Relaxed structures: Zr3Sc on amorphous Al2O3

The learned potential PET-MAD made the oxide and the electrode by melting and quenching. DFT then relaxed the atoms toward forces of 0.1 eV/Å.

A periodic stack of oxide and electrode (Al58O87Sc13Zr38), relaxed in r2SCAN:
196
Lattice="10.5 0 0 0 10.5 0 0 0 26.1194" pbc="T T T"
O 7.535 8.377 0.167
Al 9.909 3.262 0.471
O 1.912 5.774 0.53
Al 0.258 6.231 0.731
O 6.98 5.571 0.76
O 1.178 3.091 1.172
O 4.321 1.656 1.329
O 9.096 1.813 1.262
O 4.134 4.533 1.328
O 9.839 4.844 1.433
O 2.425 9.484 1.478
Al 9.971 0.265 1.558
O 6.574 3.136 1.566
Al 4.939 10.383 1.64
O 6.714 0.206 1.754
Al 7.294 8.968 1.87
Al 2.75 5.413 2.011
O 0.304 7.531 1.967
O 5.501 8.597 2.027
Al 7.515 1.732 2.075
Al 4.893 3.113 2.155
O 9.026 9.497 2.349
O 0.822 0.919 2.397
Al 7.043 5.81 2.506
Al 1.785 8.254 2.569
O 3.059 7.051 2.736
O 7.796 7.392 2.694
Al 1.264 2.716 2.936
Al 2.368 0.251 3.032
Al 9.535 4.584 3.187
Al 4.688 7.611 3.217
Al 9.449 7.785 3.17
O 4.151 10.396 3.281
O 2.022 4.522 3.369
O 5.519 6.059 3.371
O 7.809 4.54 3.452
O 2.543 1.867 3.837
O 7.813 1.9 3.78
O 10.227 3.096 3.777
O 5.28 3.36 3.882
O 9.866 6.085 3.906
O 1.51 9.393 3.904
Al 7.156 3.328 4.705
Al 5.114 4.92 4.693
O 4.606 8.291 4.849
O 9.827 8.283 4.807
Al 9.31 1.805 4.892
Al 4.633 10.077 4.963
Al 2.125 4.983 5.135
Al 0.138 9.795 5.183
O 0.519 1.191 5.398
O 3.739 5.744 5.383
O 8.956 0.11 5.547
Al 2.234 1.721 5.64
Al 9.954 6.672 5.579
O 6.425 4.601 5.779
O 6.001 0.063 5.922
O 3.259 0.205 5.894
O 8.341 2.818 6.027
O 2.3 3.462 5.982
O 1.065 6.088 5.968
Al 4.259 7.249 6.278
O 8.535 6.462 6.58
O 0.766 9.495 6.79
Al 7.616 10.266 6.75
O 5.762 6.882 7.058
Al 7.037 5.559 7.209
O 3.008 8.032 7.196
Al 2.428 9.795 7.348
Sc 10.369 0.727 7.595
Zr 5.098 0.65 7.987
Sc 2.428 3.549 8.025
Zr 7.758 2.583 8.183
Zr 1.482 6.725 8.193
Zr 8.94 7.366 8.52
Zr 6.183 7.785 8.966
Zr 10.124 4.603 9.218
Zr 7.863 10.358 9.537
Zr 2.513 1.116 9.641
Zr 3.676 8.738 9.612
Zr 5.047 3.113 9.751
Zr 0.514 9.46 9.979
Zr 7.268 5.094 10.319
Zr 3.733 5.878 10.28
Zr 10.006 1.859 10.456
Zr 0.554 6.904 11.104
Zr 1.841 3.978 11.184
Zr 5.098 0.233 11.284
Zr 8.136 7.714 11.83
Zr 7.223 2.231 11.942
Zr 5.352 7.447 12.156
Sc 9.611 4.368 12.352
Zr 2.813 9.022 12.416
Zr 1.557 1.327 12.678
Sc 4.432 3.289 12.73
Zr 9.903 9.917 12.719
Zr 2.808 6.045 13.374
Zr 6.917 5.009 13.571
Zr 6.845 9.967 13.757
Zr 10.155 6.782 14.078
Zr 9.253 1.924 14.291
Zr 1.506 3.702 14.68
Zr 3.971 0.525 14.757
Zr 1.601 8.674 14.984
Zr 6.49 2.277 15.088
Zr 4.608 7.875 15.349
Zr 4.474 4.616 15.574
Sc 9.156 9.571 15.614
Zr 1.12 0.933 15.73
Sc 7.435 7.07 15.901
Zr 9.376 4.683 16.074
Zr 2.085 6.126 16.429
Sc 6.183 10.11 16.912
Sc 8.799 1.778 17.377
Zr 3.06 9.555 17.375
Sc 3.974 1.929 17.595
Sc 6.606 4.175 17.737
Sc 1.048 3.463 17.773
Sc 10.372 7.86 17.943
Sc 4.894 7.085 18.325
Al 3.599 4.612 18.35
O 2.782 3.088 19.095
Al 9.33 4.685 19.056
O 5.092 5.011 19.271
O 8.474 1.763 19.379
O 3.858 8.507 19.472
O 7.633 4.469 19.596
O 6.597 9.958 19.594
O 6.464 7.129 19.737
O 1.178 7.535 19.717
Al 4.719 10.114 19.711
O 9.226 8.233 19.792
O 0.118 3.376 19.852
Al 7.523 8.473 19.982
Al 7.182 1.019 20.302
Al 6.42 5.467 20.297
O 0.753 1.07 20.541
Al 1.768 2.723 20.528
Al 2.692 7.765 20.571
Al 9.662 1.777 20.708
O 9.755 5.622 20.661
Al 10.314 7.262 20.76
O 5.927 1.977 20.965
O 8.514 0.448 21.448
O 4.631 10.314 21.489
O 2.799 1.709 21.625
O 3.313 6.496 21.561
Al 1.754 0.302 21.722
O 2.155 9.069 21.732
O 1.715 4.16 21.751
Al 10.448 4.423 21.75
O 7.464 8.391 21.831
Al 4.507 1.845 21.978
O 6.311 5.622 22.08
O 9.787 2.829 22.156
O 4.449 3.689 22.427
Al 3.159 4.973 22.371
O 0.166 7.372 22.556
Al 8.251 9.769 22.709
Al 6.511 7.249 22.761
Al 6.005 4.175 23.113
Al 5.141 9.972 23.102
O 7.332 3.05 23.233
Al 1.193 8.704 23.193
O 0.785 10.459 23.235
O 9.714 4.99 23.358
O 5.066 8.169 23.368
O 6.808 10.36 23.547
O 4.555 1.081 23.686
Al 9.141 3.239 23.8
Al 9.394 6.686 23.797
O 9.179 8.817 23.859
Al 7.205 1.489 24.107
O 3.271 5.626 24.064
O 8.941 1.273 24.181
O 7.512 6.755 24.157
Al 3.794 7.313 24.335
O 2.425 8.514 24.579
Al 0.096 0.798 24.673
O 5.723 4.525 24.85
O 0.3 2.689 24.983
O 3.471 3.092 25.325
O 1.86 0.793 25.484
Al 4.583 1.569 25.49
O 6.302 2.035 25.482
O 8.557 3.705 25.5
O 9.954 7.051 25.499
Al 4.068 4.87 25.554
Al 9.133 8.678 25.59
O 4.806 6.803 25.692
Al 1.902 2.535 25.8
Al 6.607 6.878 25.75
Al 2.699 9.8 25.887
Al 6.886 3.822 26.05
O 10.112 10.091 26.027
O 4.412 10.238 25.956

A periodic stack of oxide and electrode (Al58O87Sc13Zr38), relaxed in r2SCAN:
196
Lattice="10.5 0 0 0 10.5 0 0 0 26.5434" pbc="T T T"
O 7.024 8.661 0.004
Al 8.885 8.727 0.023
O 6.384 3.551 0.271
O 9.181 4.499 0.339
Al 5.838 1.875 0.546
Al 3.058 5.866 0.507
O 6.536 6.063 0.493
O 4.091 1.421 0.631
Al 0.503 0.597 0.744
Al 3.692 10.154 0.864
Al 2.773 2.555 0.97
O 1.863 9.902 0.96
O 1.235 6.104 1.107
Al 1.312 7.991 1.206
O 3.393 4.175 1.305
Al 7.59 4.812 1.258
Al 5.808 7.621 1.251
O 9.928 8.236 1.438
Al 10.287 5.257 1.567
O 4.224 6.735 1.709
O 5.073 9.41 1.723
O 6.323 1.333 2.156
O 10.354 1.292 2.217
O 8.79 6.034 2.286
O 2.374 2.359 2.685
O 6.764 7.692 2.727
O 8.234 9.82 2.728
O 0.355 4.203 2.8
Al 8.611 8.01 2.804
Al 6.435 10.084 2.792
O 7.333 4.103 2.864
O 2.008 8.022 2.907
Al 3.401 3.794 3.161
Al 3.396 6.895 3.281
Al 0.725 2.55 3.374
Al 6.595 2.587 3.41
Al 9.329 0.556 3.593
O 2.729 5.326 3.727
O 4.843 2.963 3.922
Al 8.121 5.441 3.949
O 7.876 1.626 4.187
Al 1.163 8.489 4.409
O 6.102 9.541 4.434
Al 0.885 5.111 4.462
O 8.511 7.347 4.462
Al 6.257 7.653 4.55
O 10.24 9.548 4.484
O 10.445 1.576 4.632
O 4.417 7.461 4.614
O 9.559 4.928 4.838
O 6.589 5.834 4.877
O 1.415 3.512 4.997
O 0.973 6.864 5.106
O 2.381 9.154 5.519
Al 4.462 2.372 5.677
O 2.874 1.567 5.837
O 5.862 1.294 6.003
Al 7.639 1.81 6.016
O 7.592 3.575 5.982
Al 0.869 2.163 6.069
Al 3.696 8.087 6.127
Al 8.417 7.329 6.242
Al 6.317 9.974 6.182
O 8.192 0.099 6.281
Al 9.824 9.91 6.259
O 4.772 3.973 6.389
Al 6.396 4.843 6.416
O 6.856 8.141 6.357
Al 9.29 4.393 6.513
Al 2.523 0.043 6.685
O 0.689 0.412 6.86
O 9.816 8.209 6.881
O 4.712 9.305 6.929
O 9.919 2.784 7.037
Al 0.986 6.966 7.01
O 0.319 5.297 7.119
O 8.158 5.773 7.062
O 2.863 6.848 7.075
Sc 3.847 5.108 7.79
Zr 6.064 8.145 8.63
Zr 4.303 0.129 8.935
Sc 1.167 0.182 9.03
Sc 9.345 2.434 9.062
Sc 0.69 4.909 9.052
Sc 7.652 5.448 9.097
Sc 2.568 7.738 9.549
Zr 9.837 7.84 9.453
Zr 6.088 2.837 9.593
Zr 7.416 0.039 9.781
Zr 2.952 2.585 10.116
Zr 4.984 5.95 10.399
Zr 4.924 8.919 11.332
Zr 9.84 10.268 11.316
Sc 9.309 5.106 11.488
Zr 7.641 7.739 11.499
Sc 2.176 5.148 11.698
Zr 2.425 10.315 11.803
Zr 8.085 2.381 11.874
Zr 0.566 2.571 12.01
Zr 5.416 1.183 12.104
Zr 0.244 7.607 12.411
Sc 5.842 4.375 12.569
Zr 3.318 7.357 12.886
Zr 3.379 2.677 13.114
Zr 7.609 10.27 13.689
Zr 0.324 0.054 14.019
Sc 7.868 5.52 14.349
Zr 0.474 5.245 14.493
Zr 5.72 7.743 14.553
Zr 3.753 10.327 14.586
Sc 8.953 2.742 14.888
Zr 5.939 2.436 15.002
Zr 3.68 5.173 14.952
Zr 9.149 7.985 15.092
Zr 1.475 2.568 15.25
Zr 1.683 7.805 15.278
Zr 9.02 0.183 16.557
Zr 5.98 10.251 16.617
Zr 1.648 -0.001 16.808
Zr 3.9 2.362 16.755
Zr 5.771 5.081 16.768
Zr 9.252 5.254 17.129
Zr 3.972 7.937 17.118
Zr 7.117 7.509 17.437
Zr 2.022 5.163 17.644
Zr 0.023 2.699 17.869
Zr 0.041 7.941 17.863
Sc 7.04 2.439 18.099
Al 10.233 0.251 19.176
O 3.503 8.044 19.202
O 2.338 4.957 19.719
O 7.042 7.574 19.662
O 0.264 1.906 19.788
Al 6.378 4.658 19.83
Al 5.114 7.366 19.752
O 0.769 9.291 19.825
Sc 6.926 9.742 19.787
O 6.359 2.859 20.083
Al 0.764 5.909 20.146
O 8.95 9.97 20.125
Al 2.344 8.67 20.318
O 4.915 5.605 20.388
O 9.759 7.058 20.527
Al 8.034 6.909 20.943
Al 3.529 4.497 21.012
O 5.291 8.722 21.018
Al 9.849 8.781 21.048
O 1.832 7.175 21.12
Al 0.691 2.903 21.18
O 2.446 2.946 21.419
O 7.386 5.345 21.406
O 6.974 0.456 21.501
O 0.332 4.685 21.506
Al 6.018 2.021 21.654
O 2.747 9.71 21.733
O 8.191 8.32 22.033
O 4.752 3.445 22.169
O 4.63 0.908 22.344
O 10.219 2.176 22.412
Al 4.518 9.535 22.372
O 3.231 5.358 22.637
O 0.094 9.262 22.568
Al 3.427 2.148 22.67
O 7.316 2.797 22.71
Al 2.474 6.894 22.703
Al 7.379 9.726 22.711
Al 7.347 4.542 22.983
Al 1.555 10.176 22.966
Al 8.733 1.855 23.112
Al 0.125 5.082 23.198
O 1.99 1.252 23.513
O 3.601 8.033 23.472
O 0.882 6.66 23.56
O 5.937 9.402 23.678
O 8.372 0.228 23.798
Al 4.27 4.514 23.791
O 8.921 4.904 23.809
Al 0.128 8.213 24.048
O 6.042 4.841 24.164
O 3.372 3.066 24.303
O 1.519 9.262 24.529
O 0.652 3.967 24.555
Al 1.729 2.541 24.715
O 8.891 2.38 24.927
Al 3.028 8.524 25.064
O 9.401 7.94 25.156
Al 9.486 3.964 25.253
Al 5.97 9.626 25.429
Al 8.335 0.84 25.473
O 4.032 5.365 25.561
O 4.227 9.601 25.772
O 6.609 0.77 25.908
Al 5.718 4.979 25.922
O 1.439 1.988 26.424
O 2.547 7.564 26.412
O 9.507 10.473 26.443

A periodic stack of oxide and electrode (Al58O87Sc13Zr38), relaxed in r2SCAN:
196
Lattice="10.5 0 0 0 10.5 0 0 0 26.9517" pbc="T T T"
O 4.09 5.072 0.012
O 10.356 7.234 0.139
O 4.782 2.147 0.181
O 6.955 3.799 0.207
Al 6.071 8.353 0.401
Al 5.268 3.842 0.506
O 5.966 10.067 0.517
O 0.507 1.497 0.709
O 4.419 7.732 0.752
Al 0.707 3.251 0.929
Al 2.557 5.123 0.917
O 7.802 8.077 0.856
Al 5.839 1.069 1.275
O 0.64 9.39 1.301
Al 7.964 3.401 1.546
O 2.339 3.506 1.69
O 9.723 3.748 1.761
O 7.479 1.665 1.94
O 1.827 6.41 1.87
Al 0.471 7.652 1.91
Al 0.878 0.431 2.141
O 4.951 3.926 2.27
O 6.162 6.886 2.494
Al 4.449 7.524 2.512
O 9.457 6.771 2.586
O 4.809 1.331 2.688
Al 3.553 2.669 2.732
Al 7.837 7.632 2.68
O 7.651 4.624 2.775
O 2.369 0.997 2.872
Al 5.97 5.162 3.063
Al 8.226 0.61 3.187
O 10.006 0.583 3.23
Al 9.524 5.035 3.189
O 4.041 8.995 3.194
O 7.664 9.42 3.287
Al 3.789 0.105 3.492
O 3.814 6.177 3.484
Al 1.993 6.241 3.73
O 0.816 4.826 3.76
O 1.097 7.835 3.753
O 3.223 3.044 4.489
O 7.789 7.281 4.614
O 5.911 5.258 4.797
O 8.176 1.162 4.901
O 8.965 4.827 4.939
Al 1.61 3.779 5.024
Al 7.807 8.975 5.046
Al 10.167 0.716 5.056
O 0.233 2.451 5.097
O 4.357 0.375 5.169
Al 0.576 8.636 5.231
Al 7.507 5.752 5.428
Al 4.33 5.993 5.426
O 9.48 9.432 5.389
O 2.485 5.618 5.463
O 1.267 10.303 5.487
Al 4.146 2.066 5.737
O 4.534 7.65 5.808
Al 9.721 3.632 5.99
Al 4.777 9.303 6.155
O 6.607 9.445 6.237
O 5.756 2.639 6.262
Al 7.301 1.645 6.433
O 0.643 7.41 6.487
O 0.768 4.267 6.652
O 2.842 1.95 6.911
O 8.46 2.942 6.925
O 4.543 5.016 6.993
Al 2.009 0.279 7.098
O 7.285 5.428 7.128
Al 1.534 5.914 7.056
O 3.462 9.704 7.309
Al 6.03 4.076 7.523
Zr 7.581 9.78 8.245
Sc 10.489 8.094 8.287
Zr 1.77 2.826 8.544
Sc 8.531 2.497 8.925
Zr 4.176 5.809 8.852
Sc 7.684 6.11 9.018
Zr 2.979 8.946 9.192
Zr 5.534 1.294 9.254
Zr 0.366 0.186 9.598
Zr 1.275 5.904 10.152
Zr 5.869 8.804 10.192
Zr 6.219 4.001 10.592
Zr 8.03 0.391 11.043
Zr 9.034 8.054 11.023
Zr 2.803 0.939 11.149
Zr 0.18 2.633 11.07
Zr 3.162 3.787 11.117
Zr 4.024 6.733 11.588
Zr 1.467 8.613 11.822
Zr 9.14 5.05 11.956
Zr 6.829 6.797 12.339
Zr 5.705 1.732 12.446
Zr 4.429 9.434 12.62
Zr 10.477 0.097 13.193
Sc 1.774 5.879 13.29
Zr 0.886 3.113 13.67
Zr 4.546 4.278 13.683
Zr 7.256 9.698 13.656
Sc 8.482 2.224 13.919
Sc 3.217 1.338 14.248
Sc 9.746 7.548 14.337
Zr 7.613 5.011 14.809
Zr 4.672 6.962 14.766
Sc 2.097 9.011 15.066
Zr 5.833 2.593 15.597
Zr 0.045 4.378 16.062
Zr 7.043 7.797 16.146
Zr 5.459 10.184 16.069
Zr 8.617 10.335 16.13
Zr 0.564 1.343 16.198
Zr 1.848 6.428 16.431
Sc 3.01 3.606 16.451
Zr 8.208 2.961 17.059
Zr 2.946 0.454 17.297
Zr 5.886 5.188 17.27
Zr 9.216 6.388 17.428
Zr 4.115 7.952 17.638
Sc 0.43 8.78 17.961
Sc 5.466 2.158 18.474
Sc 7.308 8.926 18.957
Sc 0.598 3.898 19.165
Al 2.171 6.766 19.317
Al 8.149 4.579 19.474
O 3.749 7.777 19.764
O 1.08 8.155 19.888
O 9.245 3.246 20.018
O 1.888 5.191 20.182
O 5.878 9.782 20.245
O 1.068 2.312 20.424
O 5.721 2.169 20.471
Al 9.129 6.853 20.523
O 2.958 10.355 20.731
O 8.427 8.511 20.755
Al 4.334 9.084 20.791
O 0.013 0.062 20.928
Al 1.4 9.479 20.947
Al 9.901 1.894 20.998
O 7.817 5.632 20.967
Al 6.437 0.72 21.106
Al 2.428 1.556 21.239
O 8.181 0.882 21.277
O 3.449 2.962 21.283
Al 2.778 4.676 21.628
Al 9.048 9.877 21.617
Al 5.136 3.287 21.783
O 4.691 5.057 21.812
O 10.019 6.745 22.18
O 2.667 6.426 22.319
O 6.915 3.412 22.374
Al 7.098 5.178 22.472
O 4.59 8.44 22.452
O 1.31 8.868 22.609
O 5.639 0.5 22.657
O 9.978 2.52 22.769
Al 1.178 7.124 22.829
O 1.821 1.024 22.858
Al 4.422 6.58 22.866
O 2.048 3.94 23.211
O 6.324 6.557 23.243
Al 8.38 2.966 23.336
O 9.416 9.959 23.345
O 4.837 3.066 23.664
O 8.481 4.774 23.678
Al 0.729 10.225 23.722
Al 9.452 6.216 23.803
Al 1.221 2.398 23.853
Al 5.027 9.595 23.861
Al 5.792 1.647 24.004
O 7.593 1.619 24.341
Al 3.459 3.991 24.344
O 0.598 6.327 24.376
O 6.822 9.294 24.356
O 4.051 5.695 24.468
Al 6.916 7.527 24.567
Al 8.267 10.411 24.628
O 4.723 0.592 24.906
O 0.391 1.177 24.909
O 8.622 7.32 24.94
O 4.075 8.514 24.983
O 1.077 9.251 25.2
O 2.674 2.658 25.267
Al 3.598 1.337 26.043
Al 4.256 6.736 26.015
O 6.049 7.137 25.992
Al 2.65 8.888 25.951
Al 0.926 6.316 26.09
O 9.167 9.935 26.1
O 2.46 7.103 26.274
Al 0.54 0.123 26.398
O 2.58 0.047 26.639
Al 9.027 8.205 26.551
O 1.134 4.681 26.786

A periodic stack of oxide and electrode (Al58O87Sc13Zr38), relaxed in r2SCAN:
196
Lattice="10.5 0 0 0 10.5 0 0 0 26.9306" pbc="T T T"
O 5.751 8.05 0.226
Al 2.115 5.916 0.385
O 5.089 0.515 0.519
Al 9.283 5.754 0.481
Al 4.511 9.312 0.576
Al 9.842 10.235 0.59
Al 3.9 1.881 0.808
Al 6.832 0.532 0.949
O 7.308 2.167 0.946
O 8.524 4.146 0.899
O 10.071 1.459 1.007
Al 6.494 3.763 0.978
O 0.42 5.507 1.034
O 8.315 7.044 0.96
O 1.191 9.964 1.074
O 4.778 3.33 1.203
O 2.29 7.526 1.17
Al 6.685 6.989 1.418
Al 1.35 1.192 1.568
O 6.023 5.368 1.702
O 2.61 4.868 1.871
Al 8.951 2.608 1.961
O 9.41 9.343 2.017
O 2.96 1.726 2.313
Al 4.336 4.941 2.3
O 4.026 9.341 2.292
Al 0.987 4.691 2.573
O 6.71 10.224 2.597
Al 2.96 7.937 2.714
O 0.055 3.21 2.818
O 4.23 6.711 3.042
O 6.864 7.701 3.058
Al 8.029 9.072 3.065
Al 0.216 9.593 3.224
O 0.801 0.735 3.313
O 7.961 2.286 3.386
Al 5.107 10.12 3.528
O 1.514 8.419 3.668
Al 3.581 2.416 3.829
O 4.444 4.002 3.84
O 5.032 1.319 4.098
O 1.026 5.387 4.184
Al 5.527 7.322 4.163
Al 0.523 2.186 4.325
O 9.277 9.268 4.333
Al 6.806 1.911 4.611
O 2.131 2.987 4.69
O 4.902 8.87 4.765
O 8.928 4.557 5.149
Al 1.438 7.798 5.348
Al 5.122 4.452 5.437
O 5.729 6.094 5.378
Al 10.266 5.497 5.459
Al 2.272 4.82 5.599
O 2.743 6.663 5.606
O 10.14 1.709 5.68
O 6.466 3.355 5.662
O 10.29 7.26 5.736
O 7.347 0.735 5.805
O 7.396 8.024 5.925
Al 9.051 8.498 5.875
O 1.958 9.124 6.351
Al 7.981 4.002 6.452
O 3.757 4.365 6.508
Al 8.913 1.117 6.703
O 0.867 4.925 6.726
Sc 3.781 8.118 6.737
Al 6.488 6.807 6.931
O 9.097 9.777 7.077
Sc 6.762 9.713 7.186
O 7.628 5.463 7.367
O 8.352 2.66 7.587
O 2.676 1.014 7.699
Al 1.716 10.011 7.9
Al 2.032 2.352 8.747
Zr 3.708 4.921 8.704
Zr 0.749 5.23 8.845
Zr 4.292 0.41 8.963
Sc 9.569 9.341 9.05
Zr 6.517 2.724 9.085
Sc 8.101 6.278 9.198
Zr 5.301 7.931 9.29
Zr 9.318 2.053 9.746
Zr 2.499 8.008 9.965
Zr 6.962 10.327 10.393
Zr 1.278 0.242 10.82
Zr 5.69 5.293 10.804
Zr 4.081 2.801 11.039
Zr 1.129 3.272 11.132
Zr 10.391 7.029 11.207
Zr 8.694 4.471 11.611
Zr 2.614 5.615 11.902
Zr 4.254 10.103 11.974
Zr 7.122 7.345 12.156
Zr 6.765 1.998 12.319
Zr 9.187 9.585 12.372
Zr 9.852 1.796 12.949
Zr 1.722 8.705 12.934
Zr 2.54 1.722 13.506
Sc 4.35 7.415 13.545
Zr 5.459 4.595 13.572
Zr 0.347 4.591 13.969
Sc 9.381 7.092 14.104
Zr 6.641 9.778 14.129
Zr 7.939 3.957 14.623
Zr 3.032 4.394 15.091
Zr 5.237 1.928 15.16
Zr 0.325 10.032 15.274
Zr 3.458 9.924 15.428
Zr 6.623 6.94 15.471
Zr 1.666 7.219 15.574
Sc 8.301 1.267 15.765
Zr 0.85 2.308 16.032
Zr 8.666 8.509 16.581
Zr 4.053 6.985 16.797
Zr 5.629 4.397 16.868
Sc 9.447 5.23 16.893
Zr 5.928 9.952 17.306
Sc 3.517 1.669 17.901
Sc 1.808 9.264 17.944
Sc 2.037 4.89 18.023
O 9.086 6.876 18.157
Sc 9.115 0.291 18.447
Zr 7.704 2.963 18.484
Sc 7.02 6.566 18.49
Al 0.048 2.733 18.566
Al 10.174 7.179 19.507
O 0.849 5.83 19.567
O 0.736 8.637 19.612
O 3.066 1.241 19.877
O 2.897 4.127 19.905
Al 4.634 4.871 20.106
O 0.582 2.415 20.333
Al 4.244 10.431 20.317
O 6.888 6.275 20.447
O 9.008 0.422 20.53
O 8.157 3.503 20.676
Al 9.368 2.166 20.829
Al 2.329 2.614 20.787
O 9.04 7.794 20.782
Al 1.97 5.503 20.925
O 3.677 6.182 21.085
O 3.152 9.031 21.079
Al 1.454 8.648 21.213
O 5.548 4.143 21.436
Al 7.151 4.781 21.412
Al 9.204 9.453 21.417
Al 7.345 7.482 21.688
O 1.349 6.985 21.876
O 4.938 0.303 21.974
O 1.497 4.09 22.039
Al 3.996 7.694 21.964
O 5.671 8.12 22.101
O 3.382 2.485 22.241
O 0.323 9.579 22.209
O 7.776 9.177 22.392
O 9.552 2.236 22.636
O 7.751 6.016 22.776
Al 6.173 9.84 22.848
Al 4.812 1.776 23.133
Al 0.178 3.491 23.243
Al 2.856 3.779 23.369
O 6.675 1.169 23.475
Al 0.959 6.407 23.515
O 10.202 5.156 23.575
O 3.278 8.048 23.674
Al 8.397 1.465 23.844
O 2.508 5.504 23.829
O 10.222 7.66 23.967
Al 0.188 9.448 23.992
Al 8.871 6.376 24.145
O 1.509 2.806 24.268
O 4.427 3.495 24.26
O 9.156 10.368 24.311
O 3.818 0.907 24.435
O 5.473 9.301 24.518
Al 3.611 9.627 24.533
O 1.644 10.216 24.638
O 5.115 6.405 24.851
Al 3.274 6.649 24.927
O 8.805 2.627 25.044
O 7.755 7.76 24.999
Al 2.21 1.389 25.063
Al 6.033 7.819 25.298
Al 4.938 4.684 25.433
Al 8.598 9.186 25.542
O 8.91 5.462 25.703
O 1.702 7.046 25.786
Al 8.204 3.87 25.97
O 6.462 4.164 26.145
O 10.276 9.048 26.203
O 3.513 5.347 26.337
O 3.318 9.128 26.258
O 2.384 1.671 26.831
Al 1.592 8.635 26.774
O 8.025 10.178 26.887
